Relaxed structures from a DFT study of an O vacancy in a stack of amorphous Ta2O5 between TiN(001) electrodes

They can include metastable forms and reference structures, such as a clean host or a free molecule. Learned potentials proposed many of the starting structures, and made any amorphous part.

A periodic cell (N65O99Ta40Ti65), relaxed in r2SCAN:
269
Lattice="10.79 0 0 0 10.79 0 -0.1678 -0.109 26.7477" pbc="T T T"
Ti 10.098 0.863 0.04
N 1.406 1.349 0.017
N 3.062 3.816 0.024
Ti 5.123 4.255 0.031
N 0.578 5.483 0.042
Ti 2.708 5.84 0.013
Ti 8.463 9.279 0.038
N 10.501 9.643 -0.001
Ti 5.966 0.059 0.082
N 8.038 0.493 0.069
Ti 7.636 2.575 0.076
N 7.202 4.664 0.06
N 4.713 6.301 0.076
Ti 6.697 6.657 0.069
Ti 0.147 7.56 0.063
Ti 4.257 8.413 0.097
Ti 1.786 10.126 0.083
N 3.872 10.473 0.125
Ti 9.692 3.026 2.029
Ti 8.875 7.119 2.022
N 10.11 0.928 2.115
N 3.47 1.757 2.111
Ti 5.555 2.149 2.104
N 7.618 2.578 2.135
N 0.986 3.419 2.084
N 5.134 4.235 2.115
Ti 7.213 4.647 2.139
N 9.285 5.074 2.105
Ti 0.571 5.489 2.107
N 2.64 5.895 2.11
Ti 4.705 6.302 2.149
N 6.785 6.734 2.086
N 0.155 7.565 2.12
Ti 2.226 7.974 2.103
Ti 6.351 8.824 2.056
N 8.449 9.215 2.081
Ti 10.517 9.641 2.116
N 1.801 10.06 2.134
N 5.962 0.094 2.158
Ti 8.04 0.511 2.163
Ti 1.403 1.347 2.152
Ti 3.051 3.822 2.151
N 4.291 8.394 2.156
Ti 3.872 10.489 2.169
Ti 10.112 0.923 4.245
N 1.395 1.343 4.235
N 5.549 2.166 4.246
Ti 7.631 2.586 4.217
N 9.699 3.005 4.199
Ti 0.969 3.411 4.227
N 3.053 3.829 4.226
Ti 5.128 4.244 4.239
N 7.212 4.664 4.211
N 0.565 5.497 4.248
Ti 2.64 5.906 4.246
N 4.714 6.325 4.233
Ti 6.788 6.752 4.202
N 8.869 7.152 4.191
Ti 0.136 7.578 4.19
N 2.223 7.982 4.232
N 6.381 8.812 4.229
Ti 8.451 9.219 4.202
Ti 1.797 10.055 4.222
Ti 5.968 0.09 4.269
N 8.038 0.508 4.251
Ti 3.477 1.76 4.268
Ti 9.292 5.079 4.263
Ti 4.317 8.398 4.252
N 10.52 9.638 4.268
N 3.885 10.472 4.283
Ti 8.042 0.504 6.343
Ti 1.393 1.337 6.318
Ti 9.687 3.01 6.348
Ti 3.034 3.829 6.305
N 5.127 4.258 6.318
Ti 7.22 4.673 6.282
N 9.278 5.086 6.325
Ti 4.717 6.359 6.329
N 6.791 6.752 6.34
Ti 8.857 7.162 6.338
N 0.15 7.569 6.342
Ti 2.222 7.986 6.35
N 1.809 10.057 6.338
N 5.974 0.09 6.386
N 10.114 0.926 6.38
N 3.47 1.765 6.362
Ti 5.575 2.16 6.397
N 7.635 2.591 6.35
N 0.969 3.42 6.361
Ti 0.553 5.514 6.396
N 2.642 5.912 6.354
N 4.306 8.401 6.398
Ti 6.394 8.832 6.37
N 8.453 9.225 6.38
Ti 3.893 10.466 6.402
Ti 10.529 9.614 6.45
Ti 5.134 4.348 8.335
N 7.205 4.674 8.316
N 1.401 1.357 8.422
Ti 3.368 1.88 8.412
Ti 7.71 2.656 8.437
N 3.035 3.851 8.388
Ti 9.219 5.08 8.363
Ti 2.68 5.891 8.393
N 8.858 7.146 8.424
N 2.236 7.97 8.418
Ti 1.788 10.043 8.427
Ti 6.123 0.063 8.467
N 8.062 0.534 8.482
Ti 10.094 0.989 8.479
N 5.571 2.208 8.479
N 9.706 3.012 8.46
Ti 0.952 3.355 8.456
N 4.7 6.326 8.462
Ti 6.773 6.75 8.464
Ti 0.167 7.55 8.475
Ti 4.321 8.306 8.513
N 6.39 8.804 8.49
Ti 8.415 9.168 8.55
N 10.503 9.646 8.497
N 3.901 10.493 8.526
N 0.572 5.466 8.569
O 3.623 1.73 10.447
O 4.891 4.117 10.401
O 6.673 6.288 10.42
O 5.845 0.305 10.521
Ta 5.711 2.268 10.531
O 9.358 5.098 10.46
O 1.815 10.026 10.513
Ta 3.677 10.561 10.523
O 7.394 3.179 10.601
O 0.248 7.519 10.589
Ta 10.66 9.511 10.558
O 10.394 0.812 10.676
O 0.862 3.44 10.663
Ta 0.491 5.583 10.665
O 4.269 8.687 10.686
O 8.664 9.211 10.687
O 2.505 5.677 10.772
Ta 7.728 5.278 11.459
Ta 4.033 5.103 11.731
Ta 0.418 2.057 11.926
O 8.268 6.939 12.35
O 5.446 2.053 12.448
O 4.621 6.711 12.369
O 4.283 10.55 12.533
O 6.263 4.613 12.623
O 0.086 5.302 12.58
O 10.317 9.326 12.569
O 1.458 0.664 12.657
Ta 8.321 8.799 12.657
O 6.354 9.169 12.749
Ta 4.296 8.559 12.755
O 9.694 2.578 12.936
O 2.427 8.774 12.966
O 8.014 0.147 13.126
O 3.466 4.083 13.13
Ta 6.064 0.453 13.216
O 1.243 3.153 13.582
Ta 1.086 9.91 13.868
Ta 10.379 4.26 14.077
O 7.136 2.253 14.239
Ta 6.493 4.141 14.445
O 10.373 0.26 14.543
O 8.663 8.549 14.526
O 4.474 8.162 14.601
Ta 8.802 1.232 14.696
O 5.54 0.077 14.945
Ta 2.669 3.813 14.932
O 6.098 5.977 14.893
O 0.492 8.389 14.918
O 9.846 5.929 14.99
O 2.096 10.512 15.337
O 4.901 3.555 15.38
O 3.351 5.591 15.363
O 9.522 2.902 15.52
O 0.92 4.262 15.686
Ta 9.816 7.588 15.74
O 2.851 2.195 15.87
Ta 4.687 6.825 15.934
O 7.89 0.282 15.985
O 7.167 4.14 16.49
O 8.101 7.372 16.835
Ta 6.074 10.584 16.822
Ta 2.14 0.765 16.955
O 0.489 1.575 16.978
O 5.433 8.717 16.964
O 5.809 1.67 17.265
Ta 10.345 3.351 17.331
O 3.32 7.347 17.275
Ta 5.545 3.482 17.382
O 5.663 5.866 17.447
O 9.311 4.986 17.519
O -0.059 7.75 17.512
O 4.086 10.684 17.451
Ta 7.618 5.853 17.697
O 3.703 3.84 17.815
O 1.872 9.735 17.895
Ta 3.675 8.883 18.22
O 1.006 4.007 18.29
O 7.226 10.396 18.348
O 10.071 10.207 18.434
O 9.459 2.648 18.795
O 2.333 1.543 18.868
Ta 0.443 8.756 19.022
O 6.093 3.691 19.173
Ta 2.567 3.709 19.31
O 7.798 6.373 19.514
O 4.962 8.904 19.645
O 2.426 8.156 19.721
Ta 8.592 10.308 19.657
O 2.728 5.385 20.015
O 9.419 8.54 19.995
O 0.359 7.05 20.265
O 6.016 1.039 20.375
O 1.031 10.338 20.363
O 3.825 2.784 20.538
O 9.727 4.799 20.544
Ta 2.116 0.936 20.733
O 9.234 0.94 20.708
Ta 9.289 6.606 20.707
O 1.2 2.929 20.817
Ta 9.408 2.881 20.789
O 7.362 9.563 20.935
Ta 5.71 2.867 20.978
Ta 5.532 10.072 21
O 3.655 0.006 21.129
O 7.672 3.116 21.175
Ta 2.171 6.836 21.233
O 5.595 4.513 22.085
O 3.815 6.505 22.121
O 1.102 5.42 22.235
O 8.877 6.816 22.486
O 1.503 1.303 22.626
O 9.992 2.975 22.648
O 5.506 1.941 22.696
O 1.839 8.056 22.676
O 5.455 9.23 22.677
Ta 1.345 3.645 22.79
O 10.331 9.805 22.752
O 3.11 3.913 23.044
Ta 4.629 5.348 23.44
Ta 0.454 0.106 23.726
O 5.848 6.689 24.202
Ta 9.029 6.95 24.482
O 7.873 8.539 24.464
Ta 5.901 8.764 24.482
Ta 5.386 1.911 24.556
Ta 9.332 3.022 24.625
O 0.673 3.416 24.61
O 9.02 4.999 24.577
Ta 2.118 7.811 24.563
O 9.919 1.051 24.708
O 7.493 2.479 24.689
O 2.834 6.04 24.652
O 0.058 7.393 24.669
O 5.855 -0.036 24.772
O 3.572 1.595 24.788
O 5.102 3.947 24.754
O 3.962 8.461 24.762
O 1.61 9.809 24.767
N 8.685 7.045 26.601
N 6.165 8.663 26.635
Ti 3.255 1.618 26.687
N 5.397 2.033 26.738
N 9.537 2.899 26.667
Ti 0.899 3.347 26.709
Ti 9.095 4.975 26.722
N 2.046 7.861 26.705

A periodic cell (N65O99Ta40Ti65), relaxed in r2SCAN:
269
Lattice="10.79 0 0 0 10.79 0 -0.1678 -0.109 26.7477" pbc="T T T"
N 1.405 1.357 0.027
N 5.563 2.155 0.009
N 3.066 3.825 0.037
Ti 5.124 4.271 0.048
N 0.579 5.49 0.046
Ti 2.709 5.847 0.035
Ti 8.464 9.286 0.049
N 10.505 9.651 0.008
Ti 5.967 0.065 0.094
N 8.041 0.502 0.082
Ti 10.103 0.868 0.054
Ti 7.639 2.587 0.085
N 7.202 4.671 0.081
N 4.718 6.312 0.084
Ti 6.705 6.664 0.086
Ti 0.146 7.569 0.066
Ti 4.264 8.422 0.091
Ti 1.794 10.135 0.091
N 3.874 10.48 0.132
Ti 9.691 3.033 2.045
Ti 8.878 7.127 2.037
N 10.111 0.936 2.126
N 3.472 1.765 2.13
Ti 5.559 2.163 2.109
N 0.988 3.428 2.096
N 5.137 4.245 2.138
N 9.286 5.082 2.122
Ti 0.574 5.496 2.115
N 2.641 5.902 2.12
N 6.787 6.742 2.099
N 0.158 7.572 2.125
Ti 2.231 7.983 2.107
Ti 6.351 8.832 2.055
N 8.451 9.224 2.09
Ti 10.519 9.648 2.127
N 1.803 10.068 2.139
N 5.963 0.103 2.171
Ti 8.04 0.522 2.176
Ti 1.405 1.356 2.162
N 7.62 2.588 2.155
Ti 3.054 3.832 2.16
Ti 7.214 4.654 2.159
Ti 4.705 6.308 2.16
N 4.293 8.402 2.161
Ti 3.874 10.495 2.176
N 1.398 1.351 4.248
Ti 7.628 2.598 4.247
N 9.7 3.014 4.214
Ti 0.976 3.421 4.242
N 3.056 3.837 4.245
Ti 2.642 5.912 4.242
N 4.715 6.332 4.246
Ti 6.788 6.755 4.222
N 8.868 7.158 4.199
Ti 0.138 7.583 4.197
N 2.222 7.99 4.231
N 6.38 8.821 4.228
Ti 8.449 9.227 4.214
Ti 1.8 10.064 4.221
Ti 5.967 0.1 4.276
N 8.04 0.518 4.259
Ti 10.116 0.934 4.253
Ti 3.48 1.772 4.28
N 5.552 2.176 4.265
Ti 5.132 4.251 4.271
N 7.213 4.672 4.253
Ti 9.291 5.084 4.278
N 0.565 5.504 4.26
Ti 4.317 8.406 4.265
N 10.523 9.646 4.274
N 3.884 10.481 4.289
Ti 8.043 0.517 6.346
Ti 1.4 1.341 6.331
Ti 3.051 3.837 6.339
N 5.134 4.269 6.345
Ti 7.22 4.688 6.341
N 9.277 5.092 6.341
Ti 4.712 6.358 6.339
N 6.79 6.758 6.345
Ti 8.862 7.165 6.34
N 0.148 7.575 6.343
Ti 2.22 7.995 6.346
N 1.808 10.063 6.34
N 5.973 0.099 6.386
N 10.117 0.935 6.384
N 3.473 1.775 6.372
Ti 5.575 2.173 6.437
N 7.638 2.604 6.378
Ti 9.688 3.017 6.362
N 0.976 3.426 6.37
Ti 0.55 5.516 6.412
N 2.639 5.918 6.359
N 4.3 8.406 6.389
Ti 6.389 8.836 6.365
N 8.453 9.235 6.377
Ti 10.529 9.625 6.44
Ti 3.885 10.479 6.414
N 1.403 1.357 8.439
Ti 3.385 1.869 8.425
Ti 5.109 4.351 8.362
Ti 9.262 5.089 8.383
Ti 2.661 5.902 8.41
N 8.859 7.163 8.415
N 2.222 7.977 8.416
Ti 1.783 10.05 8.435
Ti 6.11 0.053 8.453
N 8.065 0.532 8.492
Ti 10.098 0.994 8.466
N 5.565 2.196 8.511
Ti 7.717 2.605 8.46
N 9.714 3.012 8.468
Ti 0.975 3.357 8.453
N 3.056 3.86 8.454
N 7.216 4.703 8.529
N 0.564 5.472 8.546
N 4.683 6.336 8.452
Ti 6.763 6.82 8.451
Ti 0.159 7.561 8.472
Ti 4.3 8.321 8.485
N 6.376 8.823 8.477
Ti 8.406 9.19 8.525
N 10.496 9.654 8.492
N 3.903 10.503 8.52
O 6.596 6.577 10.376
O 3.657 1.745 10.537
Ta 5.697 2.163 10.544
O 5.203 4.224 10.495
O 9.309 5.086 10.517
O 1.783 10.011 10.521
Ta 3.636 10.531 10.498
O 5.839 0.224 10.609
O 7.445 3.005 10.568
Ta 0.424 5.583 10.64
O 0.21 7.513 10.583
Ta 10.636 9.488 10.556
O 10.379 0.821 10.69
O 0.91 3.435 10.652
O 2.458 5.741 10.69
O 4.198 8.64 10.674
O 8.645 9.184 10.665
Ta 7.446 5.091 10.968
Ta 3.967 5.13 11.596
Ta 0.484 2.019 11.865
O 8.291 6.782 12.229
O 4.6 6.623 12.397
O 5.664 1.981 12.547
O 4.189 10.45 12.55
O 0.27 5.286 12.601
Ta 8.296 8.544 12.555
O 6.385 9.04 12.641
O 10.276 9.28 12.57
O 1.458 0.605 12.65
O 6.608 4.706 12.657
Ta 4.144 8.479 12.705
O 9.879 2.685 12.954
O 3.623 4.059 13.023
O 2.314 8.649 12.956
Ta 6.028 0.235 13.08
O 7.966 0.282 13.194
O 1.474 3.091 13.592
Ta 0.999 9.879 13.868
Ta -0.079 4.222 14.113
O 7.599 2.793 14.282
O 10.376 0.275 14.546
Ta 6.51 4.276 14.524
O 4.496 8.205 14.549
O 8.631 8.399 14.479
Ta 8.821 1.301 14.648
O 5.645 0.087 14.884
Ta 2.89 3.805 14.861
O 9.735 5.774 14.91
O 0.452 8.319 14.911
O 6.315 6.136 14.98
O 4.963 3.533 15.254
O 3.584 5.623 15.268
O 2.057 10.491 15.319
O 9.768 2.987 15.505
O 1.218 4.531 15.526
Ta 9.777 7.473 15.676
O 2.892 2.203 15.87
Ta 4.783 6.925 15.924
O 7.884 0.495 15.988
O 7.171 4.175 16.513
Ta 6.067 10.659 16.8
Ta 2.146 0.765 16.92
O 8.148 7.418 16.889
O 5.465 8.761 16.925
O 0.49 1.563 17.003
O 5.757 1.734 17.249
O 3.37 7.356 17.236
Ta 10.281 3.3 17.406
O 4.087 10.697 17.416
Ta 5.563 3.552 17.484
O 9.311 4.99 17.549
O 5.684 5.877 17.489
O -0.048 7.703 17.461
Ta 7.636 5.896 17.735
O 3.711 3.868 17.782
O 1.878 9.736 17.877
O 0.998 3.981 18.215
Ta 3.673 8.891 18.208
O 7.23 10.436 18.298
O 10.06 10.168 18.381
O 9.35 2.595 18.805
O 2.347 1.539 18.85
Ta 0.436 8.712 18.96
O 6.154 3.696 19.209
Ta 2.553 3.698 19.294
O 7.793 6.387 19.548
O 4.958 8.907 19.616
Ta 8.598 10.292 19.618
O 2.423 8.14 19.684
O 2.687 5.372 19.978
O 9.434 8.523 19.969
O 0.365 7.021 20.231
O 1.006 10.319 20.33
O 6.028 1.032 20.404
O 3.85 2.823 20.494
O 9.696 4.762 20.534
Ta 2.091 0.907 20.702
O 9.232 0.911 20.694
Ta 9.314 6.591 20.715
O 1.208 2.923 20.785
Ta 9.375 2.855 20.833
O 7.349 9.516 20.851
Ta 5.534 10.067 20.991
O 3.64 -0.009 21.079
Ta 5.688 2.852 21.074
Ta 2.171 6.837 21.235
O 7.653 3.081 21.253
O 5.6 4.518 22.11
O 3.817 6.483 22.086
O 1.106 5.406 22.216
O 8.918 6.815 22.489
O 1.505 1.305 22.602
O 5.452 1.931 22.725
O 9.993 2.948 22.653
O 1.839 8.042 22.671
O 5.48 9.26 22.674
Ta 1.355 3.631 22.786
O 10.341 9.822 22.759
O 3.111 3.898 23.037
Ta 4.622 5.37 23.467
Ta 0.462 0.122 23.732
O 5.837 6.702 24.192
Ta 9.035 6.954 24.497
O 7.876 8.534 24.461
Ta 5.903 8.787 24.503
Ta 5.375 1.92 24.619
O 0.678 3.42 24.603
O 9.023 5.003 24.588
O 2.857 6.049 24.634
Ta 2.118 7.818 24.582
O 9.923 1.057 24.721
O 7.491 2.489 24.695
Ta 9.332 3.025 24.651
O 0.065 7.4 24.674
O 5.859 -0.025 24.779
O 3.561 1.604 24.809
O 5.095 3.962 24.763
O 3.965 8.476 24.75
O 1.616 9.818 24.765
N 8.685 7.053 26.616
N 6.175 8.669 26.646
Ti 3.249 1.629 26.716
N 9.541 2.906 26.685
Ti 0.902 3.355 26.723
Ti 9.103 4.983 26.737
N 2.05 7.868 26.711

A periodic cell (N65O99Ta40Ti65), relaxed in r2SCAN:
269
Lattice="10.79 0 0 0 10.79 0 -0.1678 -0.109 26.7477" pbc="T T T"
Ti 10.095 0.871 0.048
N 1.398 1.358 0.02
N 5.559 2.149 0.016
N 3.058 3.826 0.033
Ti 5.119 4.265 0.05
N 0.575 5.492 0.04
Ti 2.703 5.847 0.028
Ti 8.457 9.287 0.04
N 10.499 9.653 0.001
Ti 5.961 0.062 0.103
N 8.035 0.502 0.082
Ti 7.632 2.587 0.088
N 7.196 4.671 0.08
N 4.711 6.309 0.084
Ti 6.694 6.663 0.072
Ti 0.147 7.573 0.065
Ti 4.256 8.424 0.094
Ti 1.788 10.135 0.088
N 3.868 10.48 0.13
Ti 9.687 3.037 2.043
Ti 8.872 7.131 2.03
N 10.106 0.941 2.12
N 3.467 1.768 2.125
Ti 5.555 2.166 2.111
N 0.983 3.432 2.086
N 5.132 4.247 2.133
N 9.282 5.086 2.119
Ti 0.569 5.501 2.107
N 2.636 5.907 2.114
N 6.783 6.745 2.091
N 0.153 7.576 2.12
Ti 2.225 7.989 2.106
Ti 6.35 8.834 2.058
N 8.447 9.227 2.085
Ti 10.513 9.652 2.122
N 1.797 10.072 2.134
N 5.958 0.106 2.172
Ti 8.036 0.525 2.173
Ti 1.399 1.359 2.155
N 7.615 2.592 2.152
Ti 3.047 3.833 2.155
Ti 7.211 4.66 2.154
Ti 4.704 6.312 2.155
N 4.29 8.405 2.158
Ti 3.868 10.5 2.173
Ti 10.112 0.941 4.248
N 1.394 1.358 4.24
Ti 7.624 2.604 4.242
N 9.697 3.021 4.207
Ti 0.972 3.429 4.231
N 3.051 3.844 4.229
Ti 2.639 5.923 4.234
N 4.712 6.34 4.234
Ti 6.786 6.765 4.217
N 8.866 7.167 4.191
Ti 0.136 7.59 4.189
N 2.22 7.999 4.227
N 6.378 8.83 4.223
Ti 8.447 9.236 4.209
Ti 1.797 10.071 4.214
Ti 5.964 0.108 4.266
N 8.036 0.525 4.253
Ti 3.477 1.778 4.271
N 5.548 2.184 4.264
Ti 5.127 4.258 4.26
N 7.212 4.68 4.252
Ti 9.291 5.092 4.267
N 0.563 5.512 4.251
Ti 4.314 8.416 4.256
N 10.521 9.653 4.269
N 3.88 10.489 4.287
Ti 8.04 0.529 6.339
Ti 1.398 1.346 6.323
Ti 9.685 3.029 6.349
Ti 3.049 3.843 6.314
N 5.132 4.284 6.323
Ti 7.22 4.702 6.336
N 9.278 5.104 6.327
Ti 4.717 6.375 6.317
N 6.792 6.774 6.328
Ti 8.863 7.178 6.332
N 0.151 7.586 6.336
Ti 2.22 8.014 6.339
N 1.807 10.075 6.337
N 5.971 0.113 6.385
N 10.113 0.944 6.37
N 3.47 1.785 6.36
Ti 5.574 2.188 6.435
N 7.636 2.618 6.373
N 0.975 3.436 6.354
Ti 0.547 5.529 6.399
N 2.637 5.931 6.35
N 4.299 8.421 6.385
Ti 6.386 8.85 6.354
N 8.452 9.248 6.369
Ti 10.53 9.633 6.43
Ti 3.882 10.494 6.413
Ti 5.077 4.364 8.334
Ti 10.091 1.006 8.44
N 1.398 1.366 8.433
Ti 3.38 1.878 8.41
Ti 0.981 3.369 8.432
N 3.047 3.871 8.411
Ti 9.312 5.102 8.369
Ti 2.668 5.917 8.378
N 4.68 6.354 8.421
Ti 6.76 6.858 8.419
N 8.871 7.177 8.402
N 2.23 7.991 8.419
Ti 1.785 10.06 8.436
Ti 6.104 0.072 8.454
N 8.062 0.547 8.488
N 5.561 2.213 8.499
Ti 7.718 2.609 8.454
N 9.717 3.022 8.453
N 0.594 5.483 8.543
Ti 0.169 7.57 8.466
Ti 4.297 8.343 8.482
N 6.375 8.851 8.465
Ti 8.409 9.209 8.515
N 10.499 9.662 8.48
N 3.902 10.524 8.532
N 7.227 4.74 8.574
O 6.597 6.664 10.323
O 5.035 4.214 10.379
O 3.637 1.775 10.541
Ta 5.665 2.216 10.51
O 9.362 5.1 10.488
Ta 10.633 9.462 10.545
O 1.763 10.057 10.536
Ta 3.618 10.566 10.515
O 7.424 3.031 10.551
O 0.9 3.427 10.616
O 0.246 7.51 10.59
O 8.653 9.186 10.646
O 5.846 0.291 10.69
O 10.307 0.822 10.658
Ta 0.475 5.578 10.659
O 4.209 8.707 10.698
Ta 7.474 5.136 10.774
O 2.497 5.602 10.83
Ta 4.059 5.093 11.715
Ta 0.432 1.996 11.779
O 8.289 6.777 12.189
O 6.387 4.798 12.339
O 4.569 6.716 12.298
O 5.686 2.128 12.62
O 0.273 5.293 12.593
Ta 8.309 8.523 12.551
O 6.422 9.12 12.638
O 10.271 9.305 12.561
O 4.182 10.517 12.566
O 1.433 0.711 12.677
Ta 4.169 8.545 12.739
Ta 6.048 0.305 13.046
O 9.972 2.717 13.002
O 2.341 8.721 13.027
O 7.951 0.484 13.183
O 4.038 4.081 13.312
O 1.684 3.343 13.617
Ta 0.968 9.919 13.898
Ta 6.102 4.053 14.074
Ta 0.013 4.24 14.149
O 7.575 3.016 14.308
O 4.645 8.118 14.52
O 8.631 8.379 14.453
O 10.321 0.328 14.551
Ta 8.826 1.429 14.665
O 5.666 0.1 14.857
O 6.192 5.752 14.871
O 9.907 5.828 14.89
O 0.41 8.405 14.938
Ta 2.922 3.805 15.088
O 3.53 5.639 15.349
O 2.006 10.51 15.341
O 9.766 3.06 15.493
O 4.951 3.437 15.516
Ta 9.778 7.474 15.714
O 1.168 4.373 15.765
O 2.888 2.114 15.928
Ta 4.854 6.855 15.943
O 7.853 0.626 15.973
O 8.087 7.356 16.783
Ta 6.067 10.645 16.78
O 5.488 8.733 16.903
Ta 2.088 0.752 16.983
O 0.474 1.629 17.026
O 7.345 4.021 17.02
O 3.418 7.333 17.204
O 5.776 1.658 17.404
Ta 10.359 3.433 17.394
O 5.756 5.875 17.432
O 4.092 10.653 17.379
Ta 5.605 3.488 17.509
O 9.516 5.186 17.495
O -0.049 7.736 17.475
O 3.664 3.89 17.741
Ta 7.715 5.838 17.755
O 1.905 9.7 17.881
Ta 3.711 8.868 18.184
O 7.28 10.353 18.232
O 1.025 3.988 18.384
O 10.11 10.181 18.388
O 9.38 2.754 18.785
O 2.366 1.519 18.865
Ta 0.471 8.719 18.99
Ta 2.638 3.671 19.311
O 5.832 3.728 19.343
O 7.824 6.369 19.56
O 4.986 8.913 19.602
Ta 8.613 10.282 19.583
O 2.459 8.102 19.673
O 9.452 8.527 19.968
O 2.794 5.331 20.055
O 0.39 7.026 20.25
O 1.056 10.318 20.333
O 5.999 1.019 20.369
O 9.237 0.937 20.616
O 3.739 2.672 20.636
O 9.707 4.788 20.592
Ta 9.332 6.608 20.737
Ta 2.134 0.918 20.752
O 1.174 2.901 20.827
Ta 9.372 2.868 20.804
O 7.37 9.546 20.848
Ta 5.543 10.063 20.991
O 3.651 -0.057 21.146
Ta 5.648 2.822 21.09
O 7.624 3.074 21.167
Ta 2.205 6.813 21.227
O 3.846 6.504 22.131
O 5.572 4.467 22.162
O 1.11 5.415 22.219
O 8.909 6.843 22.505
O 1.508 1.283 22.637
O 5.478 1.841 22.742
O 9.954 2.946 22.654
O 1.854 8.033 22.664
O 5.521 9.225 22.675
O 10.331 9.818 22.744
Ta 1.338 3.634 22.775
O 3.088 3.909 23.073
Ta 4.611 5.363 23.495
Ta 0.443 0.11 23.738
O 5.856 6.683 24.24
Ta 9.031 6.957 24.504
O 7.882 8.548 24.482
Ta 5.905 8.775 24.496
Ta 5.371 1.906 24.616
Ta 9.321 3.026 24.636
O 0.653 3.414 24.6
O 9.011 5.004 24.589
Ta 2.116 7.82 24.563
O 9.902 1.053 24.718
O 7.481 2.488 24.703
O 2.845 6.046 24.652
O 0.062 7.399 24.672
O 3.964 8.469 24.75
O 5.85 -0.04 24.797
O 3.556 1.599 24.812
O 5.088 3.941 24.781
O 1.607 9.808 24.765
N 8.683 7.052 26.618
N 6.166 8.667 26.648
Ti 3.243 1.628 26.713
N 9.533 2.908 26.676
Ti 0.895 3.355 26.711
Ti 9.098 4.985 26.739
N 2.046 7.87 26.708
